Relaxed structures from a DFT study of these cases:
- MoCl5 adsorbed on a full inhibitor layer of trimethoxy(propyl)silane (bound by Si(nPr)(OMe)3 + H* → SiC5H13O2* + CH4O; 1.8 per nm²) on TiN(111), with a full layer of O in the places of the next N, and H on one O in three
- the reaction O-H* + MoCl5 → O-MoCl4* + HCl at a full inhibitor layer of trimethoxy(propyl)silane (bound by Si(nPr)(OMe)3 + H* → SiC5H13O2* + CH4O; 1.8 per nm²) on TiN(111), with a full layer of O in the places of the next N, and H on one O in three
- the reaction O-[C5H13O2Si]* + MoCl5 → O-MoCl4* + [C5H13O2Si]Cl at a full inhibitor layer of trimethoxy(propyl)silane (bound by Si(nPr)(OMe)3 + H* → SiC5H13O2* + CH4O; 1.8 per nm²) on TiN(111), with a full layer of O in the places of the next N, and H on one O in three
- MoCl5 adsorbed on a full inhibitor layer of trimethoxy(propyl)silane (bound by Si(nPr)(OMe)3 + H* → SiC5H13O2* + CH4O; 1.8 per nm²), less one molecule per cell, on TiN(111), with a full layer of O in the places of the next N, and H on one O in three
- the reaction O-H* + MoCl5 → O-MoCl4* + HCl at a full inhibitor layer of trimethoxy(propyl)silane (bound by Si(nPr)(OMe)3 + H* → SiC5H13O2* + CH4O; 1.8 per nm²), less one molecule per cell, on TiN(111), with a full layer of O in the places of the next N, and H on one O in three

They can include metastable forms and reference structures, such as a clean host or a free molecule. Learned potentials proposed many of the starting structures, and made any amorphous part.

A slab (C15Cl5H43MoN63O48Si3Ti84, net moment 2 μB), relaxed in r2SCAN+rVV10 with the first 84 atoms held:
262
Lattice="13.6884 0 0 -6.8442 11.8545 0 0 0 27.5" pbc="T T F"
O 4.563 0 6
O 1.629 0.565 6
O 12.385 1.129 6
O 9.452 1.694 6
O 6.518 2.258 6
O 3.585 2.823 6
O 0.652 3.387 6
O -2.281 3.952 6
O 8.474 4.516 6
O 5.541 5.081 6
O 2.607 5.645 6
O -0.326 6.21 6
O -3.259 6.774 6
O 7.496 7.339 6
O 4.563 7.903 6
O 1.63 8.467 6
O -1.304 9.032 6
O -4.237 9.597 6
O 6.518 10.161 6
O 3.585 10.726 6
O 0.652 11.29 6
Ti 9.126 0 6.95
Ti 6.192 0.565 6.95
Ti 3.259 1.129 6.95
Ti 0.326 1.694 6.95
Ti 11.081 2.258 6.95
Ti 8.148 2.823 6.95
Ti 5.215 3.387 6.95
Ti 2.281 3.952 6.95
Ti -0.652 4.516 6.95
Ti 10.103 5.081 6.95
Ti 7.17 5.645 6.95
Ti 4.237 6.21 6.95
Ti 1.304 6.774 6.95
Ti -1.63 7.339 6.95
Ti -4.563 7.903 6.95
Ti 6.192 8.467 6.95
Ti 3.259 9.032 6.95
Ti 0.326 9.597 6.95
Ti -2.607 10.161 6.95
Ti -5.541 10.726 6.95
Ti 5.215 11.29 6.95
N 0 0 8.169
N 10.755 0.565 8.169
N 7.822 1.129 8.169
N 4.889 1.694 8.169
N 1.956 2.258 8.169
N -0.978 2.823 8.169
N 9.777 3.387 8.169
N 6.844 3.952 8.169
N 3.911 4.516 8.169
N 0.978 5.081 8.169
N -1.956 5.645 8.169
N 8.8 6.21 8.169
N 5.866 6.774 8.169
N 2.933 7.339 8.169
N 0 7.903 8.169
N -2.933 8.467 8.169
N 7.822 9.032 8.169
N 4.889 9.597 8.169
N 1.956 10.161 8.169
N -0.978 10.726 8.169
N -3.911 11.29 8.169
Ti 4.563 0 9.389
Ti 1.629 0.565 9.389
Ti 12.385 1.129 9.389
Ti 9.452 1.694 9.389
Ti 6.518 2.258 9.389
Ti 3.585 2.823 9.389
Ti 0.652 3.387 9.389
Ti -2.281 3.952 9.389
Ti 8.474 4.516 9.389
Ti 5.541 5.081 9.389
Ti 2.607 5.645 9.389
Ti -0.326 6.21 9.389
Ti -3.259 6.774 9.389
Ti 7.496 7.339 9.389
Ti 4.563 7.903 9.389
Ti 1.63 8.467 9.389
Ti -1.304 9.032 9.389
Ti -4.237 9.597 9.389
Ti 6.518 10.161 9.389
Ti 3.585 10.726 9.389
Ti 0.652 11.29 9.389
N 6.201 0.567 10.61
N 3.267 1.124 10.615
N 0.321 1.697 10.613
N 11.082 2.256 10.612
N 8.148 2.822 10.615
N 5.217 3.392 10.613
N 2.285 3.944 10.612
N -0.648 4.518 10.607
N 10.107 5.078 10.616
N 7.173 5.648 10.611
N 4.242 6.208 10.614
N 1.308 6.777 10.615
N -1.628 7.338 10.613
N 9.123 7.895 10.611
N 6.195 8.47 10.609
N 3.269 9.03 10.614
N 0.327 9.596 10.607
N -2.604 10.159 10.606
N -5.539 10.728 10.616
N 5.214 11.29 10.613
N 2.282 11.847 10.61
Ti 0.004 0.001 11.833
Ti 10.743 0.574 11.837
Ti 7.845 1.124 11.831
Ti 4.907 1.691 11.827
Ti 1.958 2.237 11.82
Ti -0.988 2.836 11.835
Ti 9.777 3.386 11.835
Ti 6.86 3.956 11.838
Ti 0.994 5.081 11.819
Ti -1.946 5.638 11.843
Ti 5.877 6.787 11.844
Ti 2.94 7.337 11.831
Ti 0.006 7.905 11.826
Ti -2.94 8.471 11.835
Ti 7.836 9.025 11.818
Ti 1.956 10.14 11.831
Ti -0.971 10.733 11.83
Ti -3.905 11.279 11.846
Ti 3.904 4.521 11.853
Ti 8.802 6.199 11.853
Ti 4.904 9.591 11.855
N 4.555 0.002 13.062
N 1.631 0.575 13.065
N 12.398 1.114 13.064
N 9.456 1.697 13.074
N 6.515 2.256 13.062
N 3.591 2.828 13.064
N 0.658 3.384 13.065
N -2.273 3.944 13.065
N 8.478 4.529 13.073
N 5.539 5.067 13.061
N 2.615 5.635 13.062
N -0.331 6.198 13.057
N -3.263 6.768 13.053
N 7.493 7.345 13.074
N 4.549 7.895 13.073
N 1.637 8.462 13.067
N -1.286 9.011 13.056
N -4.233 9.609 13.053
N 6.514 10.155 13.064
N 3.603 10.724 13.057
N 0.658 11.306 13.06
Ti 11.116 2.22 14.241
Ti 8.125 2.851 14.196
Ti 10.155 5.068 14.222
Ti 1.3 6.722 14.179
Ti -4.535 7.941 14.195
Ti 0.343 9.653 14.25
Ti -2.553 10.122 14.234
Ti -5.572 10.75 14.192
Ti 2.322 11.811 14.245
Ti 6.128 0.538 14.278
Ti 3.278 1.193 14.262
Ti 0.333 1.689 14.321
Ti 5.213 3.399 14.343
Ti 2.265 3.955 14.308
Ti -0.65 4.512 14.318
Ti 7.108 5.625 14.263
Ti 4.273 6.188 14.259
Ti -1.708 7.323 14.281
Ti 6.143 8.438 14.264
Ti 3.27 9.078 14.269
Ti 5.206 11.293 14.343
O 4.908 1.706 15.246
O -0.965 2.821 15.242
O 3.909 4.505 15.243
O -2.941 8.471 15.235
O 4.908 9.602 15.247
O 1.949 10.145 15.24
O -0.963 10.722 15.22
O 10.761 0.558 15.261
O 1.955 2.25 15.256
O 6.852 3.941 15.252
O 0.977 5.075 15.253
O -1.938 5.644 15.263
O 8.811 6.222 15.332
O 5.881 6.775 15.276
O -0.014 7.901 15.318
O -3.882 11.28 15.337
O -6.839 11.85 15.26
O 7.826 1.122 15.358
O 9.774 3.371 15.49
O 2.893 7.324 15.486
O 7.834 9.043 15.486
H 8.019 1.265 16.321
H 8.83 6.416 16.301
H 0.233 7.736 16.283
H -3.988 11.033 16.298
Si 9.711 3.397 17.174
Si 2.757 7.363 17.178
Si 7.949 9.09 17.165
H -1.699 4.201 17.273
H 4.645 5.877 17.323
H 2.429 4.429 17.378
O 1.135 7.232 17.446
H 0.927 0.268 17.455
H 12.193 1.629 17.487
O 8.749 7.707 17.517
H 3.062 10.838 17.525
O 8.946 1.987 17.552
H 4.662 3.364 17.584
H 6.894 5.42 17.566
H 5.615 8.537 17.593
O -4.781 10.373 17.563
O 8.804 4.656 17.66
O 3.267 8.805 17.671
H 1.541 9.971 17.843
C 11.378 3.593 17.947
H 6.968 3.688 17.927
Cl -1.496 9.212 17.867
H 5.92 10.215 17.897
H 0.474 3.023 17.974
C 3.772 6.035 17.967
C 6.343 9.213 18.042
C 7.448 4.65 18.106
C 2.61 10.003 18.065
C 3.073 4.689 18.223
H 0.381 5.467 18.227
C -5.272 11.597 18.161
C 12.145 2.32 18.335
H 2.446 0.346 18.401
C 4.051 3.556 18.469
C 0.47 6.515 18.507
H -3.296 6.999 18.536
Cl 5.364 0.467 18.587
H -0.51 6.964 18.641
H 3.532 2.627 18.708
C -0.135 2.659 18.807
H 11.231 4.213 18.841
C -4.252 7.465 18.762
C 8.739 1.653 18.945
H 4.169 6.437 18.907
H 7.68 1.456 19.105
H 11.605 1.797 19.13
H 2.415 4.785 19.089
H 2.746 10.139 19.138
H -5.815 11.374 19.078
H 9.318 0.76 19.178
H 0.369 1.796 19.243
H 7.426 4.872 19.175
H 4.719 3.778 19.305
H -4.07 8.398 19.294
H 1.021 6.618 19.442
H 8.836 6.799 19.38
C 6.499 8.896 19.543
H 9.064 2.471 19.594
H -0.159 3.439 19.574
H 6.71 7.828 19.656
Mo -1.483 10.283 19.869
H 4.384 8.723 19.973
H 7.367 9.413 19.969
C 5.259 9.256 20.35
H 5.05 10.327 20.279
Cl -3.419 10.873 20.886
Cl 0.466 10.858 20.872
Cl -1.511 8.178 20.982
H 5.384 9.007 21.405

A slab (C15Cl5H43MoN63O48Si3Ti84, net moment 2 μB), relaxed in r2SCAN+rVV10 with the first 84 atoms held:
262
Lattice="13.6884 0 0 -6.8442 11.8545 0 0 0 27.5" pbc="T T F"
O 4.563 0 6
O 1.629 0.565 6
O 12.385 1.129 6
O 9.452 1.694 6
O 6.518 2.258 6
O 3.585 2.823 6
O 0.652 3.387 6
O -2.281 3.952 6
O 8.474 4.516 6
O 5.541 5.081 6
O 2.607 5.645 6
O -0.326 6.21 6
O -3.259 6.774 6
O 7.496 7.339 6
O 4.563 7.903 6
O 1.63 8.467 6
O -1.304 9.032 6
O -4.237 9.597 6
O 6.518 10.161 6
O 3.585 10.726 6
O 0.652 11.29 6
Ti 9.126 0 6.95
Ti 6.192 0.565 6.95
Ti 3.259 1.129 6.95
Ti 0.326 1.694 6.95
Ti 11.081 2.258 6.95
Ti 8.148 2.823 6.95
Ti 5.215 3.387 6.95
Ti 2.281 3.952 6.95
Ti -0.652 4.516 6.95
Ti 10.103 5.081 6.95
Ti 7.17 5.645 6.95
Ti 4.237 6.21 6.95
Ti 1.304 6.774 6.95
Ti -1.63 7.339 6.95
Ti -4.563 7.903 6.95
Ti 6.192 8.467 6.95
Ti 3.259 9.032 6.95
Ti 0.326 9.597 6.95
Ti -2.607 10.161 6.95
Ti -5.541 10.726 6.95
Ti 5.215 11.29 6.95
N 0 0 8.169
N 10.755 0.565 8.169
N 7.822 1.129 8.169
N 4.889 1.694 8.169
N 1.956 2.258 8.169
N -0.978 2.823 8.169
N 9.777 3.387 8.169
N 6.844 3.952 8.169
N 3.911 4.516 8.169
N 0.978 5.081 8.169
N -1.956 5.645 8.169
N 8.8 6.21 8.169
N 5.866 6.774 8.169
N 2.933 7.339 8.169
N 0 7.903 8.169
N -2.933 8.467 8.169
N 7.822 9.032 8.169
N 4.889 9.597 8.169
N 1.956 10.161 8.169
N -0.978 10.726 8.169
N -3.911 11.29 8.169
Ti 4.563 0 9.389
Ti 1.629 0.565 9.389
Ti 12.385 1.129 9.389
Ti 9.452 1.694 9.389
Ti 6.518 2.258 9.389
Ti 3.585 2.823 9.389
Ti 0.652 3.387 9.389
Ti -2.281 3.952 9.389
Ti 8.474 4.516 9.389
Ti 5.541 5.081 9.389
Ti 2.607 5.645 9.389
Ti -0.326 6.21 9.389
Ti -3.259 6.774 9.389
Ti 7.496 7.339 9.389
Ti 4.563 7.903 9.389
Ti 1.63 8.467 9.389
Ti -1.304 9.032 9.389
Ti -4.237 9.597 9.389
Ti 6.518 10.161 9.389
Ti 3.585 10.726 9.389
Ti 0.652 11.29 9.389
N 6.201 0.566 10.609
N 3.267 1.124 10.616
N 0.32 1.697 10.614
N 11.082 2.255 10.614
N 8.148 2.823 10.616
N 5.217 3.392 10.614
N 2.285 3.944 10.613
N -0.648 4.518 10.608
N 10.108 5.079 10.616
N 7.173 5.649 10.612
N 4.242 6.207 10.615
N 1.309 6.777 10.616
N -1.628 7.338 10.613
N 9.124 7.895 10.612
N 6.194 8.469 10.611
N 3.269 9.03 10.614
N 0.327 9.596 10.608
N -2.604 10.158 10.608
N -5.54 10.728 10.617
N 5.214 11.289 10.614
N 2.283 11.847 10.61
Ti 0.003 0 11.834
Ti 10.744 0.574 11.839
Ti 7.846 1.124 11.831
Ti 4.908 1.69 11.828
Ti 1.957 2.237 11.82
Ti -0.988 2.837 11.838
Ti 9.777 3.388 11.835
Ti 6.859 3.957 11.839
Ti 0.994 5.082 11.822
Ti -1.946 5.638 11.846
Ti 5.877 6.786 11.847
Ti 2.94 7.338 11.831
Ti 0.006 7.905 11.828
Ti -2.939 8.471 11.838
Ti 7.836 9.025 11.82
Ti 1.958 10.14 11.833
Ti -0.971 10.733 11.831
Ti -3.907 11.278 11.847
Ti 3.905 4.52 11.855
Ti 8.803 6.2 11.856
Ti 4.905 9.59 11.858
N 4.554 0.001 13.062
N 1.63 0.574 13.065
N 12.398 1.113 13.066
N 9.456 1.698 13.072
N 6.514 2.255 13.06
N 3.59 2.827 13.064
N 0.658 3.384 13.067
N -2.273 3.943 13.066
N 8.478 4.53 13.073
N 5.539 5.065 13.063
N 2.616 5.635 13.062
N -0.333 6.199 13.059
N -3.262 6.768 13.057
N 7.494 7.345 13.077
N 4.551 7.895 13.075
N 1.638 8.462 13.066
N -1.286 9.011 13.057
N -4.232 9.609 13.055
N 6.513 10.154 13.066
N 3.604 10.724 13.06
N 0.658 11.308 13.059
Ti 11.116 2.22 14.242
Ti 8.124 2.85 14.189
Ti 10.156 5.068 14.225
Ti 1.299 6.723 14.177
Ti -4.533 7.941 14.196
Ti 0.345 9.654 14.243
Ti -2.553 10.123 14.235
Ti -5.573 10.749 14.192
Ti 2.321 11.81 14.244
Ti 6.127 0.538 14.278
Ti 3.277 1.193 14.262
Ti 0.33 1.688 14.321
Ti 5.212 3.399 14.346
Ti 2.263 3.955 14.309
Ti -0.649 4.511 14.314
Ti 7.107 5.624 14.265
Ti 4.275 6.188 14.258
Ti -1.708 7.323 14.286
Ti 6.143 8.438 14.268
Ti 3.269 9.077 14.27
Ti 5.205 11.291 14.345
O 4.908 1.705 15.244
O -0.966 2.82 15.245
O 3.907 4.5 15.242
O -2.938 8.473 15.241
O 1.951 10.144 15.245
O -0.962 10.724 15.218
O 10.759 0.558 15.262
O 7.825 1.121 15.348
O 1.954 2.249 15.255
O 6.852 3.939 15.251
O 0.98 5.078 15.258
O -1.937 5.644 15.27
O 8.811 6.221 15.332
O 5.88 6.773 15.28
O -0.012 7.909 15.317
O 4.906 9.601 15.253
O -3.884 11.28 15.335
O -6.839 11.851 15.262
O 9.764 3.37 15.489
O 2.897 7.324 15.482
O 7.835 9.043 15.487
H 8.035 1.281 16.309
H 8.83 6.428 16.3
H 0.255 7.782 16.283
H -3.994 11.029 16.297
Si 9.678 3.385 17.169
Si 2.742 7.303 17.172
Si 7.969 9.087 17.165
H -1.73 4.15 17.259
H 0.922 0.254 17.441
H 12.143 1.59 17.494
O 8.899 1.977 17.522
H 4.606 5.767 17.478
O 1.117 7.269 17.455
O 8.778 7.705 17.504
H 3.081 4.952 17.58
H 6.899 5.485 17.61
H -0.532 6.06 17.645
O -4.764 10.375 17.56
H 3.151 10.728 17.575
O 8.775 4.644 17.657
H 5.64 8.517 17.657
O 3.315 8.69 17.749
C 11.343 3.561 17.947
H 6.902 3.732 17.884
C 3.604 5.857 17.911
Cl -1.393 9.334 17.915
H 1.609 9.893 17.876
H 5.946 10.205 17.906
H 0.429 2.982 17.975
C 7.421 4.666 18.109
C 6.378 9.209 18.065
C 2.673 9.909 18.117
C 0.361 6.311 18.219
C -5.272 11.597 18.152
C 12.1 2.285 18.339
H 2.437 0.357 18.394
H 0.944 5.404 18.378
H -3.183 7.064 18.427
Cl 5.164 0.627 18.715
C -4.155 7.463 18.709
C -0.178 2.62 18.811
H 11.208 4.191 18.834
C 8.672 1.6 18.9
H 7.617 1.365 19.024
H 9.277 0.724 19.128
H 11.558 1.77 19.138
H -5.817 11.369 19.067
H 0.326 1.755 19.245
H 7.412 4.837 19.188
H 0.071 6.764 19.167
H 2.792 10.055 19.191
H 8.999 6.74 19.324
H -4.006 8.385 19.268
C 3.688 5.892 19.445
H 8.949 2.413 19.577
H -0.202 3.4 19.577
H 5.028 4.189 19.602
C 6.588 8.94 19.57
H 4.414 6.654 19.745
H 6.745 7.866 19.717
H 3.333 3.777 19.773
H 2.733 6.207 19.881
H 7.503 9.42 19.936
Mo -1.51 10.388 19.921
C 4.08 4.536 20.018
H 4.494 8.907 20.121
H 5.26 10.486 20.299
C 5.414 9.41 20.419
Cl -3.507 10.786 20.923
Cl 0.395 11.065 20.943
Cl -1.381 8.267 20.997
H 4.178 4.571 21.104
H 5.586 9.212 21.478

A slab (C15Cl5H43MoN63O48Si3Ti84, net moment 2 μB), relaxed in r2SCAN+rVV10 with the first 84 atoms held:
262
Lattice="13.6884 0 0 -6.8442 11.8545 0 0 0 27.5" pbc="T T F"
O 4.563 0 6
O 1.629 0.565 6
O 12.385 1.129 6
O 9.452 1.694 6
O 6.518 2.258 6
O 3.585 2.823 6
O 0.652 3.387 6
O -2.281 3.952 6
O 8.474 4.516 6
O 5.541 5.081 6
O 2.607 5.645 6
O -0.326 6.21 6
O -3.259 6.774 6
O 7.496 7.339 6
O 4.563 7.903 6
O 1.63 8.467 6
O -1.304 9.032 6
O -4.237 9.597 6
O 6.518 10.161 6
O 3.585 10.726 6
O 0.652 11.29 6
Ti 9.126 0 6.95
Ti 6.192 0.565 6.95
Ti 3.259 1.129 6.95
Ti 0.326 1.694 6.95
Ti 11.081 2.258 6.95
Ti 8.148 2.823 6.95
Ti 5.215 3.387 6.95
Ti 2.281 3.952 6.95
Ti -0.652 4.516 6.95
Ti 10.103 5.081 6.95
Ti 7.17 5.645 6.95
Ti 4.237 6.21 6.95
Ti 1.304 6.774 6.95
Ti -1.63 7.339 6.95
Ti -4.563 7.903 6.95
Ti 6.192 8.467 6.95
Ti 3.259 9.032 6.95
Ti 0.326 9.597 6.95
Ti -2.607 10.161 6.95
Ti -5.541 10.726 6.95
Ti 5.215 11.29 6.95
N 0 0 8.169
N 10.755 0.565 8.169
N 7.822 1.129 8.169
N 4.889 1.694 8.169
N 1.956 2.258 8.169
N -0.978 2.823 8.169
N 9.777 3.387 8.169
N 6.844 3.952 8.169
N 3.911 4.516 8.169
N 0.978 5.081 8.169
N -1.956 5.645 8.169
N 8.8 6.21 8.169
N 5.866 6.774 8.169
N 2.933 7.339 8.169
N 0 7.903 8.169
N -2.933 8.467 8.169
N 7.822 9.032 8.169
N 4.889 9.597 8.169
N 1.956 10.161 8.169
N -0.978 10.726 8.169
N -3.911 11.29 8.169
Ti 4.563 0 9.389
Ti 1.629 0.565 9.389
Ti 12.385 1.129 9.389
Ti 9.452 1.694 9.389
Ti 6.518 2.258 9.389
Ti 3.585 2.823 9.389
Ti 0.652 3.387 9.389
Ti -2.281 3.952 9.389
Ti 8.474 4.516 9.389
Ti 5.541 5.081 9.389
Ti 2.607 5.645 9.389
Ti -0.326 6.21 9.389
Ti -3.259 6.774 9.389
Ti 7.496 7.339 9.389
Ti 4.563 7.903 9.389
Ti 1.63 8.467 9.389
Ti -1.304 9.032 9.389
Ti -4.237 9.597 9.389
Ti 6.518 10.161 9.389
Ti 3.585 10.726 9.389
Ti 0.652 11.29 9.389
N 6.197 0.57 10.612
N 3.268 1.126 10.618
N 0.327 1.695 10.615
N 11.083 2.253 10.608
N 8.149 2.821 10.612
N 5.215 3.39 10.616
N 2.286 3.944 10.61
N -0.646 4.518 10.603
N 10.106 5.079 10.611
N 7.171 5.644 10.612
N 4.242 6.206 10.614
N 1.314 6.774 10.608
N -1.627 7.34 10.608
N 9.121 7.899 10.611
N 6.191 8.468 10.61
N 3.265 9.031 10.612
N 0.326 9.599 10.607
N -2.607 10.158 10.603
N -5.538 10.727 10.619
N 5.218 11.289 10.612
N 2.28 11.852 10.608
Ti 10.741 0.574 11.833
Ti 7.831 1.126 11.849
Ti 4.906 1.699 11.83
Ti 1.968 2.244 11.832
Ti -0.988 2.835 11.824
Ti 9.784 3.384 11.817
Ti 6.853 3.939 11.844
Ti 0.993 5.084 11.817
Ti -1.949 5.64 11.839
Ti 8.804 6.206 11.847
Ti 5.876 6.785 11.846
Ti 2.943 7.337 11.827
Ti 0.017 7.9 11.803
Ti -2.936 8.464 11.824
Ti 7.825 9.022 11.818
Ti 1.961 10.146 11.834
Ti -0.973 10.738 11.823
Ti 6.845 11.847 11.833
Ti 3.909 4.516 11.859
Ti 4.896 9.592 11.853
Ti -3.901 11.284 11.856
N -0.331 6.205 13.043
N -3.266 6.775 13.042
N -1.3 9.026 13.038
N 4.56 0.002 13.064
N 1.629 0.573 13.068
N 12.398 1.119 13.056
N 9.459 1.699 13.069
N 6.51 2.253 13.079
N 3.595 2.812 13.085
N 0.658 3.388 13.058
N -2.269 3.941 13.052
N 8.481 4.527 13.054
N 5.532 5.066 13.059
N 2.616 5.634 13.06
N 7.497 7.341 13.077
N 4.546 7.891 13.075
N 1.635 8.465 13.056
N -4.239 9.6 13.059
N 6.531 10.154 13.078
N 3.607 10.723 13.053
N 0.66 11.313 13.056
Ti 11.125 2.216 14.236
Ti 8.132 2.859 14.192
Ti 10.164 5.083 14.191
Ti 1.296 6.726 14.169
Ti -1.701 7.318 14.248
Ti -4.536 7.937 14.219
Ti 0.335 9.67 14.217
Ti 2.338 11.804 14.245
Ti 6.134 0.545 14.259
Ti 3.258 1.128 14.298
Ti 0.34 1.694 14.317
Ti 5.218 3.392 14.325
Ti 2.275 3.961 14.312
Ti -0.641 4.512 14.292
Ti 7.096 5.626 14.253
Ti 4.268 6.17 14.272
Ti 6.146 8.448 14.253
Ti 3.269 9.082 14.266
Ti -2.614 10.159 14.301
Ti -5.53 10.78 14.267
Ti 5.208 11.279 14.323
O -0.007 0.014 15.241
O 1.941 2.276 15.233
O -0.97 2.827 15.238
O 6.887 3.95 15.22
O 5.87 6.761 15.248
O -2.908 8.469 15.219
O 1.937 10.144 15.248
O -0.988 10.688 15.204
O -3.889 11.258 15.243
O 10.765 0.566 15.261
O 3.895 4.503 15.262
O 0.976 5.091 15.258
O -1.939 5.65 15.251
O 8.803 6.204 15.332
O -0.017 7.928 15.284
O 4.903 9.6 15.26
O 7.855 1.139 15.351
O 4.916 1.667 15.474
O 9.789 3.408 15.499
O 2.87 7.333 15.508
O 7.824 9.007 15.487
H 0.275 7.919 16.247
H 8.029 1.25 16.311
H 8.835 5.95 16.292
Si 9.791 3.482 17.159
H -1.659 4.286 17.223
Si 2.676 7.399 17.182
Si 7.896 8.967 17.191
H 5.641 8.064 17.321
H -0.729 6.508 17.431
H 3.253 10.77 17.432
H 12.315 1.788 17.511
O 8.913 4.838 17.517
O 1.045 7.558 17.501
H -3.125 10.02 17.455
O 9.008 2.117 17.632
O -4.354 8.335 17.611
H 0.001 0.388 17.718
Mo 4.986 1.523 17.749
H 2.93 5.009 17.675
H 6.835 6.864 17.711
O 3.397 8.736 17.715
O -5.824 10.49 17.724
H 5.798 10.817 17.694
Cl 2.789 1.168 17.815
Cl -0.405 11.64 17.825
Cl 5.843 3.595 17.857
C 11.449 3.702 17.945
H 4.418 5.885 17.879
C 6.557 7.909 17.892
H -2.334 8.499 17.903
H 0.552 3.239 17.99
H 0.647 5.562 18.008
C 0.177 6.543 18.04
C -3.23 9.106 18.04
C 3.342 5.941 18.076
C 2.918 10.003 18.135
C 6.722 11.237 18.107
H 1.828 10.019 18.185
C 12.253 2.472 18.36
C -0.04 2.861 18.83
H -2.369 4.367 18.808
C 8.755 5.294 18.87
H 9.178 6.294 18.943
C 8.863 1.782 19.021
H 8.96 0.703 19.124
H 7.692 5.319 19.11
H -0.08 6.809 19.065
H -3.342 9.373 19.095
H 3.329 10.212 19.126
H 11.736 1.928 19.157
H 6.66 11.274 19.198
H 0.5 2.021 19.269
H 7.88 2.09 19.378
C 6.247 8.157 19.383
H 5.581 9.021 19.448
H 9.637 2.264 19.623
H -0.095 3.647 19.59
H 9.253 4.629 19.579
C 3.085 6.053 19.59
H 2.012 6.134 19.782
H 5.663 7.309 19.754
H 3.203 3.931 20.017
H 3.522 6.985 19.963
H 8.024 9.257 20.015
Cl 5.011 1.461 20.127
H 4.714 4.785 20.27
H 8.107 7.527 20.339
C 7.436 8.386 20.311
C 3.631 4.87 20.375
H 3.13 0.565 20.746
Cl 2.045 0.021 21.232
H 7.09 8.563 21.332
H 3.4 4.959 21.439
